Relaxed structures from a DFT study of these cases:
- Hf on Ga's site with added H near the interface of amorphous Al2O3 on amorphous InGaZnO4
- Hf on Ga's site near the interface of amorphous Al2O3 on amorphous InGaZnO4

They can include metastable forms and reference structures, such as a clean host or a free molecule. Learned potentials proposed many of the starting structures, and made any amorphous part.

A periodic cell (Al52Ga19HHfIn20O158Zn20), relaxed in r2SCAN:
271
Lattice="11 0 0 0 11 0 0 0 25.6374" pbc="T T T"
Ga 8.33 3.737 0.313
O 7.593 9.465 0.264
O 0.297 9.905 0.275
In 2.602 3.943 0.493
Zn 6.926 0.234 0.62
Zn 3.575 0.503 0.654
O 5.753 7.191 0.785
Ga 5.73 5.295 1.088
O 8.993 5.303 1.149
In 3.595 7.48 1.11
In 9.43 9.064 1.075
O 5.863 3.212 1.196
In 10.957 6.123 1.158
O 1.392 7.695 1.187
O 3.873 5.351 1.379
O 3.119 2.182 1.622
O 9.12 2.636 1.604
Zn 0.019 2.884 1.631
O 3.385 9.784 1.601
O 0.47 0.968 1.763
Zn 1.51 9.626 1.844
O 0.959 4.464 2.199
O 5.866 0.252 2.342
O 8.873 10.569 2.498
Ga 5.84 2.078 2.57
O 9.687 7.529 2.592
O 6.431 5.507 2.902
Zn 8.503 5.791 3.009
Ga 10.436 0.291 3.103
O 4.298 7.656 3.136
Ga 2.866 1.985 3.401
Zn 8.867 2.852 3.487
O 0.474 9.724 3.524
In 4.342 9.837 3.475
O 7.193 2.048 3.832
O 1.113 6.704 3.813
O 4.619 2.648 3.895
Zn 4.992 4.64 3.909
Ga 1.395 4.852 3.966
Ga 10.812 7.992 3.99
O 2.996 0.334 4.129
In 7.427 10.873 4.093
O 9.414 4.489 4.282
In 6.075 7.267 4.276
O 1.702 2.973 4.383
Zn 2.926 7.109 4.379
O 6.111 9.317 4.402
O 10.146 1.454 4.503
O 3.259 5.155 4.62
O 7.961 6.805 5.031
Zn 1.702 10.215 5.023
O 3.027 8.836 5.203
Ga 5.701 2.349 5.487
O 6.235 4.136 5.524
O 8.791 10.049 5.495
Zn 0.092 2.946 5.618
O 10.726 8.145 5.819
O 6.495 0.783 5.872
O 0.867 4.834 5.88
In 8.375 4.895 6.015
O 5.092 6.833 6.148
In 2.767 3.946 6.353
In 9.771 0.557 6.492
In 8.707 8.195 6.563
O 4.137 2.332 6.657
Zn 0.337 6.465 6.678
O 0.833 10.742 6.682
O 9.618 2.706 6.968
In 3.907 8.275 7.034
Zn 5.681 5.258 7.082
O 1.463 2.465 7.184
Zn 2.648 0.799 7.258
O 9.492 6.229 7.347
O 4.154 10.333 7.423
O 1.78 7.558 7.549
In 6.356 10.784 7.627
O 7.043 8.74 7.703
Ga 0.761 9.181 7.703
O 7.359 4.588 7.903
O 4.057 4.616 8.017
O 8.433 0.442 8.127
In 8.07 2.611 8.523
O 10.1 8.987 8.546
O 6.107 1.903 8.601
Ga 4.394 2.552 8.571
In 0.28 2.948 8.842
Zn 8.754 5.489 9.025
O 1.956 9.616 9.139
O 3.3 1.079 9.175
O 4.316 8.224 9.188
Ga 3.921 10.143 9.405
O 0.001 0.996 9.475
Zn 1.999 7.594 9.527
O 9.503 3.78 9.641
In 6.5 8.206 9.621
O 5.833 10.431 9.677
Ga 4.248 5.194 9.803
O 1.716 3.897 9.979
In 9.327 10.967 9.996
O 8.293 7.02 10.123
Ga 9.912 7.94 10.111
Zn 1.565 0.193 10.267
O 4.452 3.398 10.287
O 5.676 6.246 10.305
O 0.343 6.868 10.361
Zn 6.157 1.221 10.517
O 8.075 1.574 10.556
O 2.981 6.324 10.638
Ga 2.872 2.969 11.205
O 9.471 9.351 11.255
O 3.583 9.624 11.394
H 1.025 9.834 11.398
In 1.106 5.258 11.569
Hf 4.339 7.599 11.612
O 2.126 1.398 11.66
O 6.088 8.707 11.699
In 9.146 2.84 11.811
Zn 7.356 6.232 11.866
O 5.241 1.279 12.182
O 10.98 3.578 12.287
O 8.113 4.579 12.374
Zn 5.136 10.382 12.402
O 2.894 4.288 12.477
O 10.097 1.008 12.734
Ga 1.893 9.28 12.659
O 5.538 6.582 12.911
Ga 0.902 1.285 13.003
Ga 9.582 8.931 13.091
O 8.217 7.676 13.214
O 3.164 7.898 13.276
O 0.348 8.287 13.313
Zn 4.39 4.941 13.407
Ga 5.941 2.079 13.647
O 0.529 5.613 13.57
O 7.803 2.212 13.706
Ga 6.527 8.189 13.725
O 1.645 10.727 13.801
O 5.884 3.87 13.923
O 6.197 10.047 14.042
Al 0.08 3.991 14.109
Al 7.74 4.135 14.053
O 0.985 2.464 14.354
Al 0.548 7.022 14.543
O 9.484 9.954 14.605
In 9.317 1.087 14.782
O 9.419 3.828 14.825
O 7.421 5.607 15.078
O 4.064 5.762 15.227
Al 3.564 7.565 15.157
O 5.335 1.465 15.325
O 5.673 7.651 15.357
O 1.944 6.829 15.544
O 3.246 9.331 15.487
Al 1.879 10.454 15.517
O 10.177 7.257 15.6
Al 6.223 10.926 15.589
O 3.068 3.428 15.831
Al 5.757 5.795 15.853
O 0.674 4.289 15.995
Al 2.425 5.106 16.043
Al 1.424 2.517 16.107
Al 8.608 6.533 16.073
Al 9.824 8.994 16.085
O 7.828 0.374 16.181
O 2.225 0.944 16.328
Al 4.595 2.778 16.407
O 8.172 8.281 16.388
O 0.489 9.686 16.363
O 10.508 1.902 16.462
Al 9.779 3.598 16.67
O 5.696 4.167 16.745
O 5.602 9.839 16.81
Al 6.495 8.263 16.998
Al 3.96 9.362 17.124
O 8.036 2.876 17.215
O 8.942 5.184 17.194
O 3.978 7.629 17.283
O 6.667 6.402 17.405
Al 7.248 4.416 17.609
Al 7.893 1.215 17.747
O 2.48 5.3 17.811
O 4.285 1.965 17.927
O 1.536 2.607 18.05
O 2.779 10.207 17.981
Al 1.013 9.626 18.109
Al 2.642 1.057 18.2
Al 2.792 6.941 18.396
O 10.309 3.534 18.488
O 1.365 7.957 18.528
O 6.482 0.629 18.621
O 10.19 9.132 18.557
Al 10.866 1.817 18.677
Al 1.183 4.342 18.665
O 6.784 8.546 18.737
O 9.283 0.835 18.772
O 0.835 0.248 18.854
O 0.125 5.753 18.948
Al 9.449 5.069 19.224
Al 7.217 6.842 19.183
O 7.475 4.776 19.337
O 8.959 6.864 19.337
Al 10.711 7.464 19.277
Al 5.111 1.591 19.495
Al 6.334 10.081 19.656
Al 9.417 10.3 19.67
O 4.67 9.358 19.885
O 3.35 0.982 19.95
O 3.464 6.763 20.002
O 1.932 4.24 20.348
O 5.962 6.44 20.375
O 0.438 1.949 20.468
O 5.972 2.889 20.469
O 7.911 10.082 20.511
Al 0.936 0.215 20.74
Al 6.165 4.688 20.81
O 5.643 0.447 20.888
Al 4.884 7.834 20.863
O 2.051 9.784 20.88
Al 3.751 10.5 20.921
O 9.755 4.73 20.956
O 0.11 7.521 21.012
Al 2.951 5.507 21.102
O 10.384 10.416 21.105
Al 1.323 3.014 21.488
O 4.387 4.64 21.707
Al 6.602 1.716 21.818
Al 0.031 5.815 21.807
Al 1.677 8.179 21.805
O 6.198 8.6 21.894
O 3.558 8.17 22.105
O 1.778 6.261 22.179
Al 7.573 9.588 22.177
O 8.274 2.361 22.259
O 7.197 4.886 22.335
Al 8.882 4.205 22.414
O 2.705 2.468 22.534
O 0.991 0.482 22.553
O 0.419 3.962 22.638
O 3.894 10.928 22.748
Al 4.156 3.394 22.938
Al 10.599 10.237 22.89
O 9.074 9.082 23.026
O 7.029 0.12 23.059
O 5.636 2.443 23.144
O 9.785 5.95 23.11
Al 2.486 0.841 23.299
O 0.772 8.868 23.309
Al 4.165 7.916 23.703
Al 5.37 10.796 23.738
Al 6.599 5.776 23.752
O 5.036 6.439 23.814
Al 9.279 7.469 23.792
Al 8.678 1.677 23.865
O 10.002 0.522 24.218
O 9.324 3.535 24.231
Al 0.114 3.912 24.332
O 7.609 7.151 24.293
O 5.304 9.152 24.422
O 4.082 3.49 24.709
O 2.824 8.019 24.826
O 2.163 0.507 24.963
Al 5.73 2.651 25.028
Al 1.056 8.388 25.037
O 6.727 4.6 25.133
O 5.207 0.822 25.216
O 7.513 1.95 25.2
O 1.008 5.125 25.229
O 10.286 7.652 25.259
Al 6.551 8.207 25.26
O 0.613 2.562 25.355
Al 0.461 0.732 25.505

A periodic cell (Al52Ga19HHfIn20O158Zn20, charge +2), relaxed in r2SCAN:
271
Lattice="11 0 0 0 11 0 0 0 25.6374" pbc="T T T"
O 0.264 9.909 0.249
Ga 8.273 3.731 0.293
O 7.58 9.489 0.25
In 2.575 3.936 0.521
Zn 6.885 0.257 0.568
Zn 3.58 0.511 0.64
O 5.682 7.203 0.665
O 8.975 5.303 1.047
Ga 5.695 5.316 1.077
In 10.949 6.116 1.118
In 3.561 7.51 1.113
O 1.376 7.707 1.139
In 9.41 9.076 1.093
O 5.887 3.24 1.178
O 3.842 5.382 1.366
O 3.105 2.163 1.624
O 9.046 2.627 1.586
Zn 10.949 2.857 1.623
O 3.371 9.777 1.567
O 0.441 0.948 1.745
Zn 1.498 9.649 1.813
O 5.724 0.294 2.173
O 0.922 4.424 2.165
Ga 5.832 2.07 2.535
O 9.693 7.479 2.529
O 8.9 10.478 2.641
O 6.417 5.589 2.874
Zn 8.459 5.77 2.888
Ga 10.478 0.268 3.138
O 4.35 7.755 3.152
Ga 2.91 1.913 3.409
In 4.465 9.925 3.377
Zn 8.856 2.808 3.491
O 0.515 9.682 3.523
O 1.177 6.668 3.712
O 7.157 1.974 3.839
O 4.64 2.636 3.868
Zn 5.03 4.657 3.925
Ga 1.398 4.816 3.922
Ga 10.843 7.915 3.909
O 3.014 0.258 4.195
O 9.315 4.521 4.199
In 6.099 7.369 4.329
O 1.731 2.926 4.351
Zn 2.969 7.097 4.367
O 6.209 9.451 4.408
In 7.676 10.92 4.385
O 10.092 1.465 4.454
O 3.258 5.143 4.555
O 7.98 6.93 5.063
Zn 1.721 10.006 5.053
Ga 5.81 2.335 5.44
O 3.044 8.692 5.391
O 6.188 4.169 5.513
Zn 0.11 2.755 5.572
O 10.78 8.032 5.717
O 0.835 4.748 5.836
O 8.996 10.132 5.827
In 8.3 4.992 5.906
O 6.767 0.921 6.088
In 2.805 3.849 6.215
O 5.184 6.79 6.193
O 4.183 2.178 6.501
Zn 0.327 6.41 6.57
In 8.839 8.195 6.629
O 1.121 10.521 6.868
Zn 2.815 0.759 7.003
In 10.079 0.338 7.104
O 1.52 2.392 7.142
O 9.777 2.471 7.093
In 4.01 8.144 7.142
Zn 5.683 5.214 7.259
O 9.496 6.23 7.377
O 4.376 10.216 7.451
O 7.527 4.366 7.735
O 1.912 7.355 7.719
O 7.144 8.785 7.795
In 6.496 10.809 7.784
O 3.94 4.426 7.934
Ga 1.096 9.031 8.049
Ga 4.385 2.645 8.406
O 8.457 0.321 8.506
In 8.098 2.508 8.5
O 10.328 8.862 8.534
O 6.07 1.926 8.606
In 0.221 3.05 8.668
O 3.367 1.148 9.012
Zn 8.614 5.466 8.979
O 6.044 5.973 9.139
Zn 1.938 6.057 9.163
O 10.909 1.003 9.256
Ga 4.037 10.261 9.299
O 2.131 9.799 9.425
O 4.441 8.33 9.488
In 6.547 7.977 9.554
O 9.498 3.805 9.665
Zn 1.66 0.655 9.867
O 1.58 4.12 9.893
Ga 10.048 7.916 10.111
O 5.731 10.583 10.052
O 8.381 7.031 10.233
Ga 4.893 5.14 10.251
O 4.502 3.335 10.357
O 0.422 6.744 10.388
In 9.363 0.191 10.463
O 3.292 6.109 10.507
Zn 5.95 1.597 10.566
O 7.909 1.756 10.655
H 2.411 9.469 10.839
Ga 2.791 3.183 11.124
O 9.78 9.327 11.314
O 2.04 1.569 11.512
Hf 4.151 7.579 11.579
In 9.134 3.004 11.724
O 2.975 9.373 11.683
In 0.946 5.315 11.793
O 5.497 5.952 11.898
Zn 7.617 6.376 12.047
O 5.905 8.543 12.073
Zn 5.576 10.447 12.189
O 5.172 1.282 12.303
O 10.076 0.981 12.36
O 10.976 3.558 12.389
O 8.189 4.656 12.493
O 2.721 4.328 12.55
Ga 0.849 1.311 12.888
Ga 9.767 8.994 13.151
O 3.31 7.438 13.348
O 8.291 7.813 13.263
Ga 2.144 9.125 13.347
Zn 4.343 4.915 13.379
O 0.475 8.248 13.461
Ga 5.95 2.055 13.728
O 7.821 2.203 13.749
O 0.203 5.647 13.707
O 1.481 10.815 13.809
Ga 6.699 8.476 13.899
O 5.875 3.877 13.955
Al 7.725 4.114 14.106
O 6.388 10.267 14.098
Al 10.955 3.966 14.216
O 0.608 2.277 14.416
O 9.511 10.029 14.634
Al 0.487 6.99 14.739
In 9.331 1.137 14.859
O 9.33 3.763 14.967
O 7.431 5.656 15.039
O 3.036 9.253 15.032
O 5.654 7.648 15.233
O 4.104 5.725 15.253
Al 3.614 7.542 15.267
O 5.356 1.5 15.413
O 1.958 6.766 15.603
Al 1.907 10.514 15.575
O 3.044 3.398 15.742
Al 6.218 10.978 15.716
Al 5.788 5.744 15.817
O 10.145 7.315 15.796
O 0.695 4.273 15.939
Al 2.443 5.056 16.022
Al 1.346 2.525 16.1
Al 8.548 6.562 16.146
Al 9.773 9.081 16.211
O 7.854 0.351 16.285
O 2.233 1.037 16.288
O 8.073 8.347 16.291
O 0.469 9.742 16.327
Al 4.556 2.79 16.411
O 10.465 1.905 16.614
Al 9.646 3.544 16.781
O 5.685 4.163 16.755
O 5.477 9.791 16.775
Al 6.442 8.267 16.955
O 8.85 5.159 17.225
O 7.967 2.839 17.331
O 3.903 7.7 17.253
O 6.639 6.438 17.353
Al 7.184 4.374 17.675
O 2.72 10.218 17.688
O 2.47 5.25 17.792
Al 7.847 1.175 17.85
O 4.255 1.995 17.932
Al 4.157 9.342 17.857
O 1.511 2.634 18.036
Al 0.992 9.646 18.031
Al 2.608 1.095 18.145
Al 2.69 6.906 18.321
O 10.107 9.152 18.405
O 10.281 3.56 18.526
O 1.328 7.998 18.5
O 6.413 0.541 18.643
Al 10.843 1.821 18.648
Al 1.131 4.345 18.653
O 6.684 8.532 18.717
O 0.836 0.242 18.809
O 9.274 0.86 18.817
O 0.087 5.79 18.841
Al 9.424 5.106 19.215
Al 7.165 6.832 19.183
Al 10.673 7.48 19.223
O 8.913 6.902 19.287
O 7.416 4.822 19.36
Al 5.074 1.557 19.481
O 4.507 9.375 19.637
Al 9.445 10.312 19.635
Al 6.332 9.998 19.816
O 3.298 0.932 19.883
O 3.405 6.773 19.93
O 1.851 4.277 20.334
O 0.43 1.945 20.433
O 5.967 2.846 20.433
O 5.897 6.436 20.365
O 7.964 10.168 20.493
Al 0.945 0.223 20.706
Al 6.109 4.666 20.815
Al 4.793 7.801 20.758
O 2.041 9.781 20.826
O 5.533 0.398 20.88
O 9.74 4.771 20.931
Al 3.716 10.515 20.937
O 0.089 7.516 20.951
O 10.43 10.356 21.049
Al 2.912 5.513 21.063
Al 1.273 3.026 21.474
O 6.153 8.826 21.461
O 4.338 4.608 21.633
Al 6.579 1.706 21.812
Al 0.019 5.831 21.807
Al 1.635 8.203 21.766
O 3.571 8.249 22.022
Al 7.569 9.635 22.134
O 8.253 2.37 22.229
O 1.778 6.31 22.152
O 7.171 4.891 22.301
Al 8.861 4.228 22.39
O 0.97 0.49 22.514
O 2.661 2.487 22.508
O 0.39 3.995 22.621
O 3.829 10.948 22.736
Al 4.109 3.41 22.925
Al 10.583 10.252 22.858
O 6.967 0.129 22.986
O 9.036 9.093 22.981
O 5.595 2.466 23.102
O 9.756 5.976 23.083
Al 2.438 0.873 23.302
O 0.742 8.873 23.269
O 5.005 6.452 23.602
Al 6.563 5.784 23.715
Al 4.121 7.919 23.65
Al 5.321 10.835 23.695
Al 8.702 1.738 23.845
Al 9.253 7.488 23.776
O 9.982 0.532 24.173
O 9.303 3.552 24.194
O 7.557 7.19 24.208
Al 0.095 3.92 24.325
O 5.347 9.143 24.252
O 4.045 3.506 24.695
O 2.81 8.05 24.782
O 2.136 0.519 24.958
Al 5.704 2.682 24.997
Al 1.03 8.4 25.01
O 7.485 1.966 25.142
O 6.672 4.621 25.088
O 5.172 0.848 25.151
O 1.01 5.128 25.201
O 10.254 7.671 25.233
Al 6.542 8.247 25.218
O 0.562 2.559 25.34
Al 0.435 0.732 25.501

A periodic cell (Al52Ga19HHfIn20O158Zn20, charge +2), relaxed in r2SCAN:
271
Lattice="11 0 0 0 11 0 0 0 25.6374" pbc="T T T"
O 7.577 9.483 0.223
O 0.291 9.917 0.241
Ga 8.309 3.752 0.304
In 2.583 3.929 0.505
Zn 6.963 0.262 0.656
Zn 3.565 0.524 0.651
O 5.687 7.2 0.674
In 9.42 9.093 1.035
Ga 5.696 5.305 1.056
O 8.975 5.318 1.107
In 3.558 7.495 1.101
O 1.385 7.72 1.147
O 5.853 3.22 1.17
In 10.953 6.133 1.161
O 3.845 5.363 1.358
O 3.093 2.167 1.647
O 9.088 2.64 1.59
Zn 10.987 2.877 1.627
O 3.356 9.814 1.593
O 0.438 0.961 1.755
Zn 1.478 9.653 1.84
O 0.937 4.443 2.183
O 5.845 0.275 2.346
O 9.646 7.544 2.515
O 8.818 10.608 2.452
Ga 5.79 2.106 2.56
O 6.365 5.555 2.853
Zn 8.423 5.841 2.94
Ga 10.389 0.291 3.096
O 4.211 7.714 3.139
Ga 2.821 1.949 3.432
Zn 8.838 2.872 3.471
O 0.427 9.72 3.515
In 4.292 9.883 3.475
O 1.049 6.685 3.714
O 7.146 2.101 3.83
O 4.568 2.643 3.881
Zn 4.922 4.66 3.861
Ga 10.752 7.971 3.932
Ga 1.34 4.848 3.96
In 7.371 10.914 4.086
O 2.901 0.295 4.204
O 9.361 4.531 4.239
In 5.948 7.298 4.3
O 1.667 2.976 4.397
Zn 2.837 7.111 4.372
O 6.038 9.362 4.432
O 10.124 1.464 4.502
O 3.192 5.169 4.579
O 7.874 6.859 4.918
Zn 1.599 10.102 5.096
O 2.889 8.728 5.354
O 8.787 10.065 5.407
Ga 5.688 2.407 5.473
O 6.093 4.236 5.48
Zn 0.093 2.94 5.627
O 10.635 8.087 5.739
O 6.524 0.859 5.905
O 0.827 4.861 5.91
In 8.232 4.965 5.89
O 5.022 6.843 6.185
In 2.784 3.95 6.324
In 8.617 8.227 6.44
In 9.807 0.495 6.461
O 4.13 2.273 6.607
Zn 0.181 6.486 6.665
O 0.843 10.65 6.821
Zn 2.711 0.835 7.131
O 9.74 2.597 7.066
O 1.495 2.484 7.216
Zn 5.614 5.289 7.22
In 3.793 8.158 7.157
O 9.283 6.324 7.335
O 4.121 10.251 7.426
In 6.291 10.827 7.633
O 7.411 4.319 7.691
O 7.065 8.844 7.702
O 1.654 7.461 7.819
O 3.96 4.49 8.041
O 8.406 0.435 8.069
Ga 0.903 9.206 8.064
In 8.079 2.554 8.536
Ga 4.345 2.664 8.573
O 10.128 9.093 8.644
O 6.047 1.935 8.692
In 0.147 3.066 8.709
Zn 8.299 5.584 8.918
O 3.326 1.141 9.099
O 6.036 6.085 9.079
Ga 3.861 10.207 9.338
Zn 1.699 6.247 9.421
O 4.276 8.301 9.388
O 1.96 9.864 9.422
In 6.427 8.185 9.546
O 10.882 1.262 9.724
O 9.431 4.011 9.674
O 5.757 10.404 9.758
In 9.379 10.89 9.833
O 1.32 4.251 10.017
Zn 1.653 0.642 10.111
Ga 4.758 5.214 10.059
Ga 9.841 7.997 10.127
O 8.209 7.124 10.216
O 4.304 3.446 10.403
O 0.075 6.734 10.411
Zn 6.067 1.224 10.531
O 8.05 1.456 10.514
O 3.223 6.163 10.523
Ga 2.576 3.403 11.161
O 9.678 9.436 11.291
In 10.473 5.052 11.405
Hf 4.123 7.654 11.539
O 2.101 1.694 11.639
O 5.486 5.979 11.788
O 3.392 9.624 11.816
In 9.108 2.344 11.978
Zn 7.474 6.371 11.992
O 5.951 8.54 11.988
O 5.315 1.246 12.252
O 10.836 3.312 12.398
O 8.459 4.712 12.365
Zn 5.064 10.384 12.534
O 2.837 4.36 12.734
O 10.18 0.748 12.913
H 2.133 5.023 12.875
Ga 0.983 1.291 13.033
Ga 9.829 9.092 13.115
O 8.366 7.81 13.197
Zn 4.555 5.036 13.322
O 3.354 7.428 13.32
O 0.574 8.324 13.324
Ga 2.29 9.202 13.299
O 0.4 5.545 13.419
Ga 6.009 2.092 13.675
O 7.898 2.195 13.74
O 6.055 3.915 13.777
Ga 6.763 8.485 13.781
O 1.641 10.823 13.921
Al 7.885 4.161 14.004
O 6.332 10.243 14.097
Al 0.091 3.954 14.171
O 1.034 2.479 14.377
Al 0.622 6.933 14.453
O 9.516 9.875 14.725
In 9.413 0.975 14.936
O 9.451 3.817 14.9
O 7.525 5.645 14.99
O 3.191 9.24 15.024
O 4.221 5.735 15.227
Al 3.688 7.524 15.235
O 5.805 7.654 15.211
O 5.396 1.523 15.353
O 2.02 6.727 15.466
O 10.297 7.207 15.573
Al 2.066 10.46 15.669
Al 6.221 10.977 15.701
O 3.142 3.441 15.816
Al 5.893 5.769 15.816
O 0.737 4.306 15.973
Al 2.504 5.08 16.023
Al 8.734 6.489 16.021
Al 1.492 2.553 16.102
Al 9.949 8.918 16.177
O 7.851 0.354 16.263
O 2.337 1.034 16.318
Al 4.644 2.794 16.422
O 8.28 8.202 16.409
O 0.586 9.669 16.351
O 10.578 1.898 16.513
Al 9.783 3.561 16.717
O 5.809 4.134 16.679
O 5.58 9.759 16.788
Al 6.601 8.244 16.939
O 8.939 5.16 17.192
O 3.938 7.67 17.23
O 8.086 2.829 17.289
O 6.646 6.407 17.377
Al 7.288 4.362 17.63
O 2.806 10.179 17.658
Al 7.915 1.175 17.831
O 2.521 5.266 17.791
Al 4.247 9.293 17.843
O 4.354 1.985 17.937
O 1.587 2.627 18.043
Al 1.069 9.61 18.069
Al 2.692 1.085 18.152
Al 2.773 6.896 18.347
O 10.356 3.537 18.495
O 10.212 9.11 18.456
Al 10.929 1.808 18.641
Al 1.192 4.343 18.643
O 1.411 7.969 18.555
O 6.499 0.538 18.655
O 6.775 8.519 18.716
O 0.933 0.231 18.805
O 9.366 0.822 18.759
O 0.14 5.773 18.863
Al 9.482 5.075 19.223
Al 7.23 6.805 19.163
O 7.489 4.773 19.336
O 8.972 6.864 19.333
Al 10.729 7.456 19.262
Al 5.152 1.534 19.488
O 4.576 9.345 19.63
Al 9.504 10.29 19.629
Al 6.404 9.976 19.809
O 3.379 0.907 19.876
O 3.494 6.743 19.945
O 1.906 4.268 20.336
O 0.485 1.931 20.43
O 5.977 6.409 20.366
O 6.026 2.819 20.459
O 8.026 10.181 20.505
Al 1.003 0.21 20.708
Al 6.176 4.641 20.804
Al 4.87 7.776 20.762
O 2.102 9.774 20.835
O 5.593 0.365 20.886
O 9.803 4.724 20.94
Al 3.788 10.49 20.945
O 0.141 7.495 20.987
O 10.487 10.347 21.046
Al 2.976 5.492 21.074
Al 1.32 3.019 21.473
O 6.223 8.802 21.459
O 4.401 4.584 21.64
Al 6.625 1.675 21.832
Al 0.078 5.805 21.82
Al 1.69 8.192 21.776
O 3.632 8.246 22.017
Al 7.618 9.631 22.14
O 1.845 6.296 22.163
O 8.293 2.353 22.251
O 7.216 4.867 22.308
Al 8.902 4.21 22.394
O 1.011 0.483 22.516
O 2.71 2.467 22.492
O 0.457 3.989 22.638
O 3.884 10.944 22.753
Al 4.157 3.381 22.923
Al 10.63 10.246 22.855
O 7.008 0.113 23.012
O 9.086 9.086 22.985
O 5.628 2.415 23.13
O 9.798 5.954 23.085
Al 2.482 0.862 23.297
O 0.792 8.873 23.273
O 5.04 6.439 23.616
Al 6.599 5.767 23.713
Al 4.151 7.905 23.651
Al 5.365 10.828 23.738
Al 9.286 7.471 23.766
Al 8.729 1.73 23.871
O 10.021 0.535 24.181
O 9.336 3.552 24.211
O 7.59 7.175 24.209
Al 0.124 3.935 24.334
O 5.365 9.126 24.253
O 4.068 3.479 24.692
O 2.834 8.035 24.782
O 2.158 0.529 24.954
Al 5.725 2.646 25.018
Al 1.054 8.397 25.013
O 6.705 4.616 25.103
O 5.215 0.812 25.226
O 7.517 1.962 25.173
O 1.013 5.148 25.226
O 10.282 7.666 25.225
Al 6.555 8.226 25.213
O 0.607 2.574 25.348
Al 0.458 0.741 25.5
